Relaxed point defects in Y2Si2O7 (P21/c)

Each is one defect in a periodic cell, named by the atoms that it adds and removes. Nearby atoms may have rearranged, and its site needn't be the most stable one. Unless it was free, the lattice is the bulk crystal's, which may come from another functional.

One interstitial Co atom (CoO56Si16Y16, charge +3), loosely relaxed in r2SCAN:
89
Lattice="-8.8136 0 -5.5542 0 -10.8518 0 -1.1763 0 11.1256" pbc="T T T"
O -7.77 -4.99 -4.713
O -8.397 -8.778 -4.1
O -5.698 -10.283 -3.477
Si -8.461 -4.166 -3.481
Y -6.16 -1.591 -3.347
O -6.134 -7.461 -2.986
O -7.299 -3.432 -2.616
Y -7.3 -9.246 -2.199
O -7.705 -0.592 -2.091
Si -5.083 -6.679 -2.044
O -5.078 -2.21 -1.469
O -8.577 -7.557 -1.434
O -3.952 -7.646 -1.404
O -5.878 -5.898 -0.832
O -1.366 -5.946 -0.758
Si -8.585 -1.153 -0.841
Si -3.971 -1.214 -0.792
Y -6.432 -3.756 -0.534
Y -1.823 -3.784 -0.463
O -1.734 -8.875 -0.196
O -6.426 -8.834 -0.175
O -9.258 -10.723 -0.107
O -0.099 -0.081 0.026
O -4.754 -0.033 0.014
O -7.639 -1.958 0.207
O -3.02 -2.017 0.263
Y -2.93 -7.079 0.5
Y -7.587 -7.039 0.503
O -8.241 -4.824 0.648
Si -0.767 -9.68 0.825
Si -5.431 -9.633 0.823
O -3.444 -4.955 1.113
O -4.271 -8.66 1.406
O -8.971 -8.611 1.402
O -5.415 -3.229 1.45
O -0.798 -3.201 1.449
Si -8.964 -4.21 1.998
O -6.291 -10.258 2.078
O -1.651 -10.3 2.059
Si -4.343 -4.176 2.195
Y -6.828 -1.575 2.231
Y -2.118 -1.562 2.287
O -1.947 -7.366 2.528
O -6.72 -7.188 2.592
O -9.629 -5.389 2.898
O -7.921 -3.426 2.946
O -0.452 -5.165 3.122
Y -7.919 -9.166 3.312
Y -3.198 -9.114 3.296
O -5.212 -4.998 3.404
O -3.373 -3.445 3.355
Si -1.001 -6.661 3.626
O -8.409 -0.536 3.571
O -3.697 -0.449 3.576
Si -5.83 -6.553 3.78
O -5.644 -2.202 4.132
O -0.948 -2.106 4.127
O -9.314 -7.623 4.231
O -4.577 -7.482 4.186
Si -9.287 -1.22 4.776
Si -4.566 -1.099 4.752
O -1.843 -6.17 4.928
Co -4.601 -3.579 4.888
O -6.736 -6.059 5.036
Y -7.527 -3.963 5.02
Y -1.721 -3.985 4.978
O -2.328 -8.886 5.337
O -7.018 -8.889 5.354
O -3.664 -2.146 5.681
O -5.345 -0.067 5.673
O -8.282 -2.017 5.79
Y -3.486 -7.123 6.122
O -3.762 -4.805 6.126
Y -8.312 -7.172 6.183
Si -1.273 -9.622 6.33
Si -6.04 -9.619 6.416
O -5.81 -3.489 6.468
O -4.837 -8.703 6.976
O -1.306 -3.218 6.982
Si -4.736 -4.337 7.42
O -2.125 -10.367 7.523
Y -2.666 -1.664 7.842
O -2.599 -7.382 8.132
O -5.458 -5.607 8.088
O -3.893 -3.504 8.503
Y -3.737 -9.232 8.872
O -4.237 -0.575 9.129
Si -1.627 -6.623 9.18
O -1.588 -2.26 9.721

One interstitial Co atom (CoO56Si16Y16, charge +1, atomic moments summing to 2 μB), loosely relaxed in r2SCAN:
89
Lattice="-8.8136 0 -5.5542 0 -10.8518 0 -1.1763 0 11.1256" pbc="T T T"
O -8.81 -0.006 -5.533
O -8.414 -8.649 -4.133
Si -8.367 -4.194 -3.575
O -5.788 -10.312 -3.515
Y -6.206 -1.633 -3.296
O -6.163 -7.437 -2.981
O -7.37 -3.437 -2.546
Y -7.37 -9.229 -2.232
Si -5.083 -6.672 -2.042
O -7.806 -0.561 -2.033
O -3.957 -7.638 -1.383
O -5.111 -2.162 -1.398
O -8.695 -7.554 -1.302
O -1.292 -5.956 -0.792
O -5.874 -5.892 -0.838
Si -8.666 -1.194 -0.797
Si -3.949 -1.211 -0.788
Y -1.772 -3.779 -0.488
Y -6.466 -3.73 -0.519
O -6.399 -8.888 -0.226
O -1.727 -8.865 -0.218
O -4.659 -0.004 0.042
O -2.951 -1.989 0.226
O -7.673 -1.934 0.25
Y -2.91 -7.063 0.523
Y -7.384 -7.017 0.495
O -8.027 -4.848 0.723
Si -5.415 -9.649 0.822
Si -0.738 -9.639 0.813
O -3.386 -4.877 0.765
O -9.002 -8.646 1.413
O -4.286 -8.643 1.426
O -5.395 -3.212 1.384
O -0.7 -3.21 1.389
O -6.299 -10.29 2.045
O -1.604 -10.279 2.048
Si -8.916 -4.226 1.954
Si -4.252 -4.2 1.982
Y -6.77 -1.636 2.291
Y -2.077 -1.614 2.267
O -6.765 -7.386 2.587
O -2.028 -7.397 2.577
O -9.665 -5.531 2.632
O -5.024 -5.41 2.77
O -0.312 -5.398 2.783
O -7.947 -3.496 3.026
O -3.249 -3.435 3.001
Y -7.911 -9.225 3.319
Y -3.203 -9.196 3.339
O -8.395 -0.556 3.544
Si -5.743 -6.624 3.58
Si -1.03 -6.613 3.578
O -3.699 -0.53 3.561
O -9.282 -7.613 4.194
O -4.601 -7.622 4.16
O -5.691 -2.202 4.182
O -1.005 -2.166 4.165
O -1.916 -5.957 4.818
Si -9.25 -1.218 4.779
Si -4.554 -1.208 4.785
O -6.523 -6.003 4.885
Y -2.353 -3.751 5.028
Y -7.051 -3.794 5.066
O -7.049 -8.873 5.36
O -2.361 -8.773 5.428
O -0.599 -10.784 5.486
O -5.333 -0.024 5.594
O -8.238 -1.992 5.784
O -3.539 -1.956 5.806
Y -8.237 -7.065 6.11
Y -3.943 -6.974 6.16
O -3.999 -4.751 6.214
O -8.692 -4.873 6.323
Si -6.089 -9.678 6.392
Si -1.352 -9.654 6.368
Co -1.332 -7.032 6.391
O -1.273 -3.254 6.945
O -4.946 -8.719 7.035
O -6.039 -3.267 7.005
Si -4.833 -4.212 7.511
O -2.17 -10.333 7.6
Y -2.655 -1.668 7.842
O -2.603 -7.411 8.075
O -5.435 -5.636 8.098
O -3.858 -3.494 8.583
Y -3.778 -9.254 8.88
Si -1.612 -6.643 9.136
O -4.265 -0.563 9.102
O -1.587 -2.197 9.733

One interstitial Co atom (CoO56Si16Y16, charge -1), loosely relaxed in r2SCAN:
89
Lattice="-8.8136 0 -5.5542 0 -10.8518 0 -1.1763 0 11.1256" pbc="T T T"
O -8.408 -8.663 -4.171
Si -8.332 -4.232 -3.585
O -5.706 -10.319 -3.541
Y -6.208 -1.637 -3.273
O -6.152 -7.405 -3.032
O -9.032 -5.53 -2.887
O -7.36 -3.476 -2.529
Y -7.321 -9.223 -2.269
Si -5.165 -6.631 -2.004
O -7.825 -0.548 -2.033
O -8.714 -7.693 -1.45
O -4.036 -7.62 -1.383
O -5.08 -2.178 -1.392
O -6.029 -5.963 -0.796
Si -8.651 -1.21 -0.776
Si -3.946 -1.204 -0.764
O -1.277 -5.946 -0.734
Y -6.397 -3.777 -0.487
Y -1.778 -3.776 -0.503
O -6.476 -8.914 -0.228
O -1.762 -8.875 -0.219
O -4.694 -10.847 0.025
O -0.004 -0.002 0.019
O -7.591 -1.932 0.216
O -2.943 -1.974 0.253
Y -2.957 -7.057 0.489
Y -7.68 -7.015 0.499
Si -5.465 -9.636 0.806
Si -0.757 -9.638 0.804
O -3.418 -4.861 0.755
O -7.815 -4.745 0.916
O -8.992 -8.709 1.409
O -4.314 -8.647 1.388
O -0.69 -3.263 1.398
O -5.352 -3.17 1.426
O -1.609 -10.306 2.034
Si -4.238 -4.195 2.019
Si -8.934 -4.133 1.959
O -6.29 -10.305 2.058
Y -2.047 -1.655 2.306
Y -6.791 -1.644 2.298
O -2.036 -7.46 2.463
O -6.753 -7.405 2.547
O -5.015 -5.403 2.791
O -3.208 -3.469 3.035
O -7.996 -3.426 3.11
Y -7.921 -9.201 3.288
Y -3.242 -9.213 3.296
Si -1.011 -6.706 3.468
O -3.661 -0.563 3.54
Si -5.752 -6.639 3.565
O -8.405 -0.542 3.555
O -4.601 -7.623 4.149
O -9.283 -7.591 4.17
O -5.677 -2.182 4.181
O -0.965 -2.212 4.18
O -1.951 -6.024 4.621
O -6.613 -5.996 4.805
Si -9.246 -1.212 4.791
Si -4.529 -1.199 4.775
Y -7.004 -3.797 5.061
Y -2.323 -3.786 5.144
O -2.36 -8.888 5.335
O -7.061 -8.866 5.352
O -5.289 -10.813 5.517
O -0.62 -0.021 5.568
O -8.23 -1.971 5.804
O -3.544 -1.937 5.828
Y -8.24 -7.049 6.074
Y -3.555 -7.035 6.096
O -4.112 -4.823 6.229
O -8.632 -4.842 6.299
Si -6.043 -9.635 6.353
Si -1.353 -9.643 6.357
Co -1.214 -5.883 6.365
O -4.905 -8.668 6.98
O -6.012 -3.189 7.001
O -1.163 -2.983 7.001
Si -4.855 -4.193 7.536
O -2.218 -10.276 7.599
Y -2.645 -1.592 7.856
O -2.7 -7.44 8.217
O -5.571 -5.424 8.337
O -0.924 -5.433 8.258
O -3.803 -3.471 8.542
Y -3.851 -9.22 8.869
Si -1.65 -6.644 9.145
O -4.263 -0.552 9.135
O -1.603 -2.181 9.772

One interstitial Co atom (CoO56Si16Y16, charge -3), loosely relaxed in r2SCAN:
89
Lattice="-8.8136 0 -5.5542 0 -10.8518 0 -1.1763 0 11.1256" pbc="T T T"
O -7.378 -5.124 -4.213
O -8.446 -8.679 -4.103
O -5.82 -10.364 -3.556
Y -6.194 -1.686 -3.366
Si -8.398 -4.246 -3.33
O -6.129 -7.552 -2.98
O -7.42 -3.329 -2.415
Y -7.367 -9.257 -2.202
O -7.832 -0.588 -2.161
Si -5.105 -6.716 -2.045
O -5.018 -2.103 -1.5
O -3.982 -7.701 -1.419
O -8.699 -7.585 -1.411
O -1.533 -6.139 -0.897
Si -8.626 -1.226 -0.877
O -5.891 -5.949 -0.842
Si -3.877 -1.154 -0.832
Y -1.598 -3.898 -0.592
Y -6.267 -3.742 -0.565
O -9.368 -10.793 -0.189
O -6.48 -8.889 -0.21
O -1.776 -8.914 -0.182
O -4.688 -0.025 0.032
O -7.535 -1.856 0.138
O -2.883 -1.979 0.163
O -7.946 -4.623 0.421
Y -2.966 -7.077 0.47
Y -7.75 -6.904 0.534
O -3.355 -4.865 0.747
Si -5.477 -9.659 0.796
Si -0.763 -9.659 0.823
O -8.972 -8.73 1.307
O -4.319 -8.675 1.379
O -0.656 -3.328 1.396
O -5.307 -3.193 1.394
Si -8.995 -4.319 1.726
O -1.623 -10.367 2.032
O -6.313 -10.315 2.045
Si -4.216 -4.239 1.99
Y -6.831 -1.707 2.251
Y -2.102 -1.733 2.258
O -6.798 -7.401 2.511
O -2.078 -7.368 2.577
O -5.01 -5.481 2.702
O -7.922 -3.58 2.806
O -3.221 -3.534 3.054
Y -7.997 -9.186 3.242
O -0.541 -5.214 3.152
Y -3.264 -9.295 3.254
Si -5.767 -6.675 3.517
O -3.792 -0.641 3.512
O -8.394 -0.545 3.529
Si -1.124 -6.661 3.678
O -4.656 -7.724 4.052
O -0.992 -2.201 4.13
O -5.801 -2.322 4.151
O -9.273 -7.587 4.275
O -9.445 -4.885 4.579
Si -4.632 -1.364 4.738
Si -9.287 -1.188 4.735
O -6.545 -6.052 4.82
O -1.971 -6.172 4.996
Y -7.425 -3.942 4.965
Y -2.234 -3.89 5.12
O -2.403 -8.951 5.245
O -7.056 -8.984 5.301
O -9.966 -10.818 5.565
O -5.387 -0.195 5.615
O -3.572 -2.081 5.732
O -8.331 -2.021 5.748
Y -3.79 -7.097 6.032
Y -8.185 -7.132 6.129
Si -1.337 -9.653 6.247
O -4.039 -4.844 6.153
Si -6.097 -9.771 6.349
O -4.944 -8.814 6.941
O -6.113 -3.357 6.908
O -1.157 -2.982 6.865
Co -1.372 -6.121 7.227
Si -4.876 -4.271 7.426
O -2.12 -10.377 7.489
O -2.641 -7.52 7.729
Y -2.702 -1.666 7.763
O -5.502 -5.635 8.12
O -3.889 -3.515 8.488
Y -3.617 -9.093 8.772
O -4.207 -0.453 9.087
Si -1.269 -6.199 9.329
O -1.646 -2.108 9.677

One interstitial Co atom (CoO56Si16Y16, charge -2, atomic moments summing to 1 μB), loosely relaxed in r2SCAN:
89
Lattice="-8.8136 0 -5.5542 0 -10.8518 0 -1.1763 0 11.1256" pbc="T T T"
O -7.406 -5.125 -4.231
O -8.44 -8.667 -4.119
O -5.838 -10.377 -3.577
Y -6.185 -1.702 -3.37
Si -8.408 -4.243 -3.329
O -6.124 -7.554 -2.979
O -7.424 -3.334 -2.414
Y -7.374 -9.27 -2.233
Si -5.092 -6.723 -2.051
O -7.807 -0.591 -2.141
O -5.025 -2.129 -1.496
O -3.987 -7.711 -1.404
O -8.688 -7.579 -1.417
O -1.553 -6.119 -0.869
Si -8.622 -1.192 -0.858
O -5.882 -5.95 -0.848
Si -3.885 -1.171 -0.843
Y -1.611 -3.874 -0.567
Y -6.288 -3.732 -0.56
O -6.473 -8.875 -0.229
O -1.782 -8.909 -0.184
O -9.3 -10.726 -0.147
O -4.699 -0.028 0.007
O -2.885 -1.969 0.164
O -7.571 -1.882 0.161
O -7.934 -4.696 0.431
Y -2.972 -7.076 0.485
Y -7.622 -6.938 0.46
O -3.361 -4.861 0.739
Si -5.475 -9.663 0.778
Si -0.76 -9.651 0.814
O -9.044 -8.572 1.315
O -4.325 -8.683 1.374
O -0.662 -3.312 1.41
O -5.318 -3.191 1.382
Si -8.931 -4.34 1.736
O -6.344 -10.302 2.012
O -1.61 -10.349 2.037
Si -4.222 -4.231 1.974
Y -2.091 -1.702 2.244
Y -6.808 -1.691 2.254
O -6.816 -7.375 2.509
O -2.08 -7.361 2.595
O -4.997 -5.478 2.7
O -7.896 -3.583 2.8
O -3.229 -3.506 3.029
Y -3.265 -9.291 3.249
Y -8.009 -9.183 3.234
O -0.557 -5.195 3.172
Si -5.766 -6.666 3.512
O -3.805 -0.638 3.496
O -8.38 -0.543 3.528
Si -1.122 -6.654 3.694
O -4.666 -7.73 4.041
O -5.792 -2.337 4.15
O -1.014 -2.14 4.156
O -9.269 -7.584 4.284
O -9.454 -4.865 4.535
Si -4.629 -1.367 4.73
Si -9.28 -1.183 4.732
O -6.525 -6.042 4.828
O -1.957 -6.175 5.03
Y -7.42 -3.937 4.974
Y -2.248 -3.875 5.027
O -7.061 -8.989 5.281
O -2.42 -8.944 5.253
O -9.967 -10.815 5.559
O -5.392 -0.206 5.605
O -3.56 -2.085 5.717
O -8.327 -2.021 5.746
Y -3.826 -7.123 6.027
Y -8.164 -7.132 6.137
O -3.929 -4.864 6.224
Si -6.111 -9.785 6.332
Si -1.338 -9.608 6.262
O -4.963 -8.831 6.937
O -6.077 -3.375 6.891
O -1.214 -3.137 6.869
Co -1.408 -6.198 7.275
Si -4.846 -4.28 7.444
O -2.092 -10.367 7.501
O -2.722 -7.523 7.771
Y -2.692 -1.677 7.759
O -5.492 -5.642 8.119
O -3.879 -3.514 8.515
Y -3.654 -9.126 8.785
O -4.22 -0.487 9.062
Si -1.299 -6.22 9.396
O -1.634 -2.105 9.664

One interstitial Co atom (CoO56Si16Y16, atomic moments summing to 1.1 μB), relaxed in r2SCAN:
89
Lattice="-8.8136 0 -5.5542 0 -10.8518 0 -1.1763 0 11.1256" pbc="T T T"
O -8.403 -8.66 -4.158
Si -8.347 -4.234 -3.585
O -5.719 -10.326 -3.546
Y -6.212 -1.646 -3.285
O -6.145 -7.411 -2.999
O -9.072 -5.491 -2.834
O -7.361 -3.477 -2.541
Y -7.32 -9.239 -2.266
Si -5.145 -6.625 -1.991
O -7.829 -0.562 -2.031
O -8.693 -7.674 -1.424
O -3.978 -7.592 -1.399
O -5.087 -2.179 -1.402
O -5.993 -5.958 -0.763
Si -8.667 -1.217 -0.781
Si -3.955 -1.199 -0.769
O -1.312 -5.965 -0.723
Y -6.441 -3.767 -0.499
Y -1.779 -3.772 -0.516
O -6.449 -8.907 -0.232
O -1.736 -8.849 -0.232
O -4.721 -0.037 0.071
O -2.939 -1.976 0.233
O -7.624 -1.936 0.235
Y -7.633 -7.062 0.5
Y -2.954 -7.05 0.518
Si -5.452 -9.636 0.813
Si -0.741 -9.634 0.788
O -3.395 -4.859 0.758
O -8.07 -4.789 0.774
O -8.975 -8.723 1.384
O -4.295 -8.651 1.381
O -0.693 -3.258 1.384
O -5.373 -3.207 1.401
O -1.606 -10.311 2.004
Si -4.241 -4.206 2.003
Si -8.931 -4.101 2.001
O -6.285 -10.262 2.079
Y -2.049 -1.662 2.291
Y -6.729 -1.604 2.278
O -6.785 -7.392 2.547
O -2.052 -7.435 2.526
O -5.016 -5.425 2.766
O -9.665 -5.336 2.864
O -3.228 -3.477 3.04
O -7.904 -3.4 3.037
Y -7.94 -9.213 3.295
Y -3.229 -9.242 3.283
Si -1.008 -6.697 3.514
Si -5.763 -6.643 3.549
O -8.386 -0.552 3.529
O -3.668 -0.577 3.529
O -4.618 -7.65 4.108
O -9.289 -7.594 4.198
O -5.677 -2.185 4.182
O -0.974 -2.231 4.177
O -1.883 -6.024 4.746
O -6.577 -6 4.82
Si -9.238 -1.209 4.765
Si -4.525 -1.21 4.774
Y -7.02 -3.79 5.056
Y -2.342 -3.782 5.129
O -7.045 -8.875 5.348
O -2.379 -8.867 5.338
O -9.973 -10.831 5.549
O -5.264 -10.824 5.539
O -0.656 -0.021 5.536
O -8.238 -1.978 5.786
O -3.533 -1.958 5.815
Y -3.682 -7.058 6.026
Y -8.208 -7.061 6.1
O -4.085 -4.832 6.235
Si -1.356 -9.636 6.339
O -8.653 -4.865 6.303
Si -6.042 -9.652 6.358
Co -1.298 -6.081 6.584
O -4.909 -8.669 6.989
O -6.011 -3.195 6.972
O -1.222 -3.054 6.995
Si -4.857 -4.189 7.528
O -2.209 -10.256 7.6
Y -2.667 -1.583 7.853
O -2.565 -7.288 8.059
O -5.58 -5.424 8.314
O -3.819 -3.452 8.537
Y -3.783 -9.181 8.858
O -4.277 -0.499 9.143
Si -1.611 -6.597 9.191
O -1.592 -2.179 9.74

One interstitial Co atom (CoO56Si16Y16, charge +2, atomic moments summing to 2.9 μB), loosely relaxed in r2SCAN:
89
Lattice="-8.8136 0 -5.5542 0 -10.8518 0 -1.1763 0 11.1256" pbc="T T T"
O -7.699 -4.987 -4.669
O -8.402 -8.695 -4.13
O -5.716 -10.279 -3.502
Si -8.46 -4.169 -3.468
Y -6.132 -1.606 -3.298
O -6.147 -7.422 -2.986
O -7.356 -3.405 -2.56
Y -7.315 -9.208 -2.225
Si -5.122 -6.66 -1.991
O -7.689 -0.534 -2.017
O -8.656 -7.553 -1.407
O -3.991 -7.649 -1.379
O -5.09 -2.21 -1.405
O -5.958 -5.937 -0.772
Si -3.961 -1.212 -0.786
Si -8.577 -1.135 -0.798
O -1.318 -5.968 -0.747
Y -6.456 -3.76 -0.53
Y -1.796 -3.788 -0.513
O -1.748 -8.861 -0.206
O -6.444 -8.843 -0.186
O -4.71 -10.85 0.006
O -9.337 -10.767 -0.047
O -0.072 -0.002 -0.016
O -2.98 -1.997 0.25
O -7.643 -1.948 0.256
Y -2.917 -7.088 0.496
Y -7.619 -7.047 0.507
O -8.21 -4.825 0.682
Si -5.436 -9.629 0.814
Si -0.758 -9.636 0.815
O -3.408 -4.916 0.832
O -8.992 -8.618 1.406
O -4.289 -8.649 1.419
O -5.391 -3.228 1.409
O -0.767 -3.21 1.41
Si -8.936 -4.221 2.033
Si -4.246 -4.198 1.999
O -6.296 -10.283 2.052
O -1.618 -10.276 2.058
Y -6.772 -1.61 2.284
Y -2.088 -1.572 2.261
O -6.74 -7.288 2.573
O -2.021 -7.339 2.564
O -9.644 -5.426 2.859
O -7.891 -3.472 3.011
O -5.032 -5.22 3.072
O -0.472 -5.165 3.115
O -3.258 -3.47 3.117
Y -7.921 -9.202 3.29
Y -3.224 -9.164 3.309
O -8.379 -0.554 3.566
O -3.737 -0.526 3.55
Si -5.788 -6.596 3.676
Si -1.064 -6.625 3.651
O -0.905 -2.098 4.108
O -9.287 -7.637 4.218
O -4.601 -7.555 4.205
O -5.662 -2.286 4.236
Co -4.548 -3.856 4.63
Si -9.289 -1.188 4.773
Si -4.511 -1.214 4.799
O -1.917 -6.084 4.937
O -6.656 -5.958 4.912
Y -1.759 -3.875 5.015
Y -7.452 -3.843 5.149
O -6.99 -8.918 5.327
O -2.348 -8.867 5.347
O -3.49 -2.144 5.677
O -5.286 -0.119 5.695
O -8.316 -1.947 5.836
Y -8.227 -7.142 6.128
Y -3.531 -7.096 6.144
O -3.977 -4.828 6.209
Si -6.019 -9.668 6.392
Si -1.313 -9.614 6.353
O -6.03 -3.325 6.855
O -4.853 -8.708 6.973
O -1.266 -3.213 7.023
Si -4.854 -4.241 7.512
O -2.158 -10.328 7.566
Y -2.683 -1.652 7.81
O -2.613 -7.407 8.145
O -5.502 -5.53 8.248
O -3.86 -3.474 8.529
Y -3.783 -9.242 8.877
O -4.267 -0.577 9.105
Si -1.616 -6.649 9.175
O -1.587 -2.214 9.714

One interstitial Co atom (CoO56Si16Y16, charge +4, atomic moments summing to 2.9 μB), loosely relaxed in r2SCAN:
89
Lattice="-8.8136 0 -5.5542 0 -10.8518 0 -1.1763 0 11.1256" pbc="T T T"
O -7.801 -5.02 -4.69
O -8.395 -8.761 -4.107
O -5.711 -10.281 -3.489
Si -8.473 -4.172 -3.46
Y -6.16 -1.589 -3.338
O -6.137 -7.459 -2.972
O -7.295 -3.444 -2.61
Y -7.32 -9.245 -2.198
O -7.692 -0.586 -2.075
Si -5.084 -6.685 -2.023
O -5.069 -2.219 -1.475
O -8.604 -7.551 -1.423
O -3.948 -7.648 -1.397
O -1.365 -5.951 -0.771
O -5.878 -5.901 -0.818
Si -3.971 -1.212 -0.797
Si -8.58 -1.144 -0.833
Y -6.424 -3.75 -0.526
Y -1.822 -3.784 -0.459
O -1.728 -8.869 -0.194
O -6.432 -8.827 -0.184
O -9.266 -10.719 -0.103
O -0.094 -0.078 0.025
O -4.76 -0.031 0.001
O -7.643 -1.953 0.222
O -3.006 -2.003 0.254
Y -2.929 -7.07 0.504
Y -7.587 -7.03 0.507
O -8.235 -4.822 0.647
Si -0.758 -9.675 0.825
Si -5.433 -9.63 0.81
O -3.406 -4.915 1.038
O -4.274 -8.655 1.392
O -8.991 -8.599 1.393
O -5.376 -3.198 1.449
O -0.79 -3.197 1.453
Si -8.944 -4.21 2.004
O -6.299 -10.257 2.058
O -1.641 -10.29 2.062
Si -4.312 -4.191 2.156
Y -6.798 -1.571 2.226
Y -2.117 -1.557 2.278
O -1.974 -7.348 2.545
O -6.756 -7.253 2.591
O -9.574 -5.383 2.945
O -7.891 -3.419 2.938
O -5.186 -5.103 3.244
O -0.472 -5.149 3.153
Y -7.922 -9.177 3.302
Y -3.218 -9.123 3.28
O -3.366 -3.479 3.348
O -3.731 -0.465 3.536
Si -1.028 -6.647 3.648
O -8.399 -0.544 3.568
Si -5.838 -6.576 3.732
O -0.934 -2.093 4.113
O -9.316 -7.64 4.239
O -4.604 -7.518 4.184
O -5.604 -2.239 4.199
Si -9.279 -1.215 4.778
Si -4.496 -1.096 4.791
O -1.873 -6.15 4.95
Co -4.657 -3.62 4.925
O -6.715 -6.018 4.995
Y -7.626 -3.979 5.022
Y -1.7 -3.947 4.973
O -7.013 -8.892 5.348
O -2.353 -8.896 5.337
O -3.556 -2.072 5.712
O -5.335 -0.068 5.663
O -8.265 -2.001 5.792
Y -3.514 -7.137 6.107
O -3.852 -4.79 6.106
Y -8.281 -7.177 6.172
Si -1.286 -9.62 6.327
Si -6.041 -9.629 6.411
O -5.864 -3.475 6.514
O -4.845 -8.707 6.984
O -1.312 -3.249 6.999
O -2.122 -10.346 7.54
Si -4.781 -4.317 7.464
Y -2.643 -1.657 7.842
O -2.585 -7.364 8.12
O -5.463 -5.61 8.103
O -3.89 -3.497 8.502
Y -3.742 -9.237 8.88
O -4.232 -0.573 9.127
Si -1.607 -6.622 9.182
O -1.562 -2.276 9.731
